Relaxed surfaces of Ni20Sn3B6 (Fm-3m)

Miller indices refer to the conventional cell with roughly a = 10.6 Å. A slab's termination, or an adsorbate's site, needn't be the most stable one. Unless it was free, the lattice is the bulk crystal's, which may come from another functional.

A (110) slab (18 B, 60 Ni and 9 Sn atoms), relaxed in r2SCAN:
87
Lattice="7.4802 0 0 0 10.5785 0 0 0 25.1868" pbc="T T F"
Ni 0 4.116 7.304
Ni 0 6.463 7.304
B 1.59 5.289 7.435
B 5.89 5.289 7.435
Ni 1.278 2.052 7.688
Ni 6.202 2.052 7.688
Ni 3.74 5.289 7.732
Ni 1.278 8.527 7.688
Ni 6.202 8.527 7.688
Sn 0 0 8.18
Sn 3.74 2.327 8.467
Sn 3.74 8.252 8.467
Ni 2.49 0 8.935
Ni 4.99 0 8.935
B 0 2.951 8.912
Ni 1.862 4.056 8.936
Ni 5.618 4.056 8.936
Ni 1.862 6.522 8.936
Ni 5.618 6.522 8.936
B 0 7.627 8.912
Ni 1.239 1.761 10.149
Ni 6.241 1.761 10.149
Ni 3.74 5.289 10.105
Ni 1.239 8.817 10.149
Ni 6.241 8.817 10.149
Ni 0 4.08 10.573
B 1.696 5.289 10.575
B 5.784 5.289 10.575
Ni 0 6.498 10.573
Ni 3.74 1.241 10.829
Ni 3.74 9.338 10.829
B 2.067 0 10.907
B 5.413 0 10.907
Ni 2.469 3.453 11.327
Ni 5.011 3.453 11.327
Ni 2.469 7.125 11.327
Ni 5.011 7.125 11.327
Ni 0 0 11.36
Ni 2.043 1.205 12.593
Ni 5.437 1.205 12.593
B 3.74 2.352 12.593
Sn 0 2.625 12.593
Ni 1.186 5.289 12.593
Sn 3.74 5.289 12.593
Ni 6.295 5.289 12.593
Sn 0 7.953 12.593
B 3.74 8.226 12.593
Ni 2.043 9.373 12.593
Ni 5.437 9.373 12.593
Ni 0 0 13.827
Ni 2.469 3.453 13.86
Ni 5.011 3.453 13.86
Ni 2.469 7.125 13.86
Ni 5.011 7.125 13.86
B 2.067 0 14.28
B 5.413 0 14.28
Ni 3.74 1.241 14.358
Ni 3.74 9.338 14.358
Ni 0 4.08 14.613
B 1.696 5.289 14.611
B 5.784 5.289 14.611
Ni 0 6.498 14.613
Ni 1.239 1.761 15.037
Ni 6.241 1.761 15.037
Ni 1.239 8.817 15.037
Ni 6.241 8.817 15.037
Ni 3.74 5.289 15.082
Ni 2.49 0 16.252
Ni 4.99 0 16.252
B 0 2.951 16.275
Ni 1.862 4.056 16.251
Ni 5.618 4.056 16.251
Ni 1.862 6.522 16.251
Ni 5.618 6.522 16.251
B 0 7.627 16.275
Sn 3.74 2.327 16.72
Sn 3.74 8.252 16.72
Sn 0 0 17.007
Ni 1.278 2.052 17.499
Ni 6.202 2.052 17.499
Ni 3.74 5.289 17.455
Ni 1.278 8.527 17.499
Ni 6.202 8.527 17.499
B 1.59 5.289 17.752
B 5.89 5.289 17.752
Ni 0 4.116 17.883
Ni 0 6.463 17.883

A (311) slab (24 B, 80 Ni and 12 Sn atoms), relaxed in r2SCAN with the first 53 atoms held:
116
Lattice="7.4802 0 0 -3.7401 12.4044 0 0 0 28.1467" pbc="T T F"
B 0 1.242 11.438
Ni -1.713 9.538 11.383
Ni 1.713 9.538 11.383
Sn 3.74 1.128 11.681
B -1.68 7.502 11.762
B 1.68 7.502 11.762
Ni -2.463 12.019 11.895
Ni 2.463 12.019 11.895
Ni 2.463 3.713 11.973
Ni 5.017 3.713 11.973
Ni 3.74 7.948 11.973
Ni 0 11.088 12.113
Ni 0 6.955 12.844
Ni 1.277 1.925 12.984
Ni 6.203 1.925 12.984
Ni 3.74 10.094 12.984
Ni 2.463 6.023 13.062
Ni 5.017 6.023 13.062
B -1.68 10.541 13.195
B 1.68 10.541 13.195
Sn 0 4.511 13.276
B 3.74 4.396 13.519
Ni -1.713 8.505 13.574
Ni 1.713 8.505 13.574
Ni 3.74 2.35 13.842
Sn 0 0 14.073
Ni 2.554 0 14.073
Ni 4.926 0 14.073
Ni 0 10.055 14.305
Ni 2.027 3.9 14.572
Ni 5.453 3.9 14.572
B 0 8.008 14.628
Sn 3.74 7.894 14.871
B 2.06 1.863 14.952
B 5.42 1.863 14.952
Ni -1.277 6.381 15.085
Ni 1.277 6.381 15.085
Ni 0 2.31 15.162
Ni -2.463 10.479 15.162
Ni 2.463 10.479 15.162
Ni 3.74 5.449 15.303
Ni 3.74 1.317 16.033
Ni 0 4.456 16.174
Ni -1.277 8.691 16.174
Ni 1.277 8.691 16.174
Ni 1.277 0.385 16.251
Ni 6.203 0.385 16.251
B 2.06 4.903 16.384
B 5.42 4.903 16.384
Sn 0 11.277 16.466
B 3.74 11.162 16.709
Ni 2.027 2.866 16.764
Ni 5.453 2.866 16.764
Sn 0 11.153 7.379
Ni 0 1.086 7.638
B 0 2.977 7.579
Ni -2.486 11.398 7.837
Ni 2.486 11.398 7.837
Ni 1.794 2.731 8.239
Ni 5.686 2.731 8.239
Sn 0 6.841 8.443
B 1.691 0.734 8.618
B 5.789 0.734 8.618
Ni 3.74 1.073 8.724
Ni 2.379 5.138 8.761
Ni 5.101 5.138 8.761
Ni 0 4.344 8.913
Ni -1.201 9.394 8.867
Ni 1.201 9.394 8.867
Sn 3.74 9.721 9.487
Ni 3.74 3.251 9.779
Ni 3.74 12.362 9.778
Ni 2.371 7.533 9.855
Ni 5.109 7.533 9.855
Ni -1.223 11.664 9.882
Ni 1.223 11.664 9.882
B 1.684 3.741 9.991
B 5.796 3.741 9.991
Ni 1.695 1.692 10.409
Ni 5.785 1.692 10.409
B 0 10.035 10.361
Ni 0 7.981 10.668
Sn 3.74 5.639 10.802
Ni -1.176 5.621 10.916
Ni 1.176 5.621 10.916
Ni 0 3.287 11.12
Ni 3.74 9.119 17.021
Ni 2.566 6.776 17.231
Ni 4.914 6.776 17.231
Sn 0 6.756 17.354
Ni 3.74 4.422 17.459
Ni -2.049 10.707 17.729
Ni 2.049 10.707 17.729
B 3.74 2.32 17.823
B -2.06 8.658 18.149
B 2.06 8.658 18.149
Ni -1.367 4.854 18.293
Ni 1.367 4.854 18.293
Ni 0 9.147 18.347
Ni 0 0.001 18.389
Ni 2.471 0.746 18.383
Ni 5.009 0.746 18.383
Sn 0 2.556 18.412
Ni 2.556 3.011 19.227
Ni 4.924 3.011 19.227
Ni 3.74 8.056 19.231
Ni 0 11.346 19.323
Ni -1.378 7.264 19.383
Ni 1.378 7.264 19.383
B -2.048 11.68 19.496
B 2.048 11.68 19.496
Sn 3.74 5.546 19.702
Ni -1.92 9.679 19.895
Ni 1.92 9.679 19.895
B 3.74 9.443 20.538
Ni 3.74 11.295 20.473

A (100) slab (12 B, 40 Ni and 6 Sn atoms), relaxed in r2SCAN:
58
Lattice="7.4802 0 0 0 7.4802 0 0 0 24.8585" pbc="T T F"
Sn 3.74 0 7.185
B 0 0 7.811
Ni 2.405 2.339 8.062
Ni 5.075 2.339 8.062
Ni 2.405 5.142 8.062
Ni 5.075 5.142 8.062
Ni 1.706 0 8.624
Ni 5.774 0 8.624
Ni 0 1.78 8.557
Ni 0 5.701 8.557
Sn 3.74 3.74 9.65
Ni 1.175 3.74 9.749
Ni 6.306 3.74 9.749
Ni 3.74 1.171 9.838
B 1.659 1.689 9.788
B 5.821 1.689 9.788
B 1.659 5.791 9.788
B 5.821 5.791 9.788
Ni 3.74 6.309 9.838
Ni 1.72 0 11.03
Ni 5.76 0 11.03
Ni 0 1.709 11.007
Ni 0 5.771 11.007
Ni 2.466 2.481 11.571
Ni 5.014 2.481 11.571
Ni 2.466 4.999 11.571
Ni 5.014 4.999 11.571
B 0 0 12.162
Sn 3.74 0 12.449
Sn 0 3.74 12.409
B 3.74 3.74 12.697
Ni 1.274 1.259 13.287
Ni 6.206 1.259 13.287
Ni 1.274 6.221 13.287
Ni 6.206 6.221 13.287
Ni 2.02 3.74 13.828
Ni 5.46 3.74 13.828
Ni 3.74 2.031 13.851
Ni 3.74 5.449 13.851
Ni 0 2.569 15.02
Ni 0 4.911 15.02
Ni 2.565 0 15.11
Ni 4.915 0 15.11
B 2.081 2.051 15.07
B 5.399 2.051 15.07
B 2.081 5.429 15.07
B 5.399 5.429 15.07
Sn 0 0 15.209
Ni 2.034 3.74 16.235
Ni 5.446 3.74 16.235
Ni 3.74 1.96 16.302
Ni 3.74 5.52 16.302
Ni 1.335 1.402 16.797
Ni 6.145 1.402 16.797
Ni 1.335 6.079 16.797
Ni 6.145 6.079 16.797
B 3.74 3.74 17.047
Sn 0 3.74 17.674
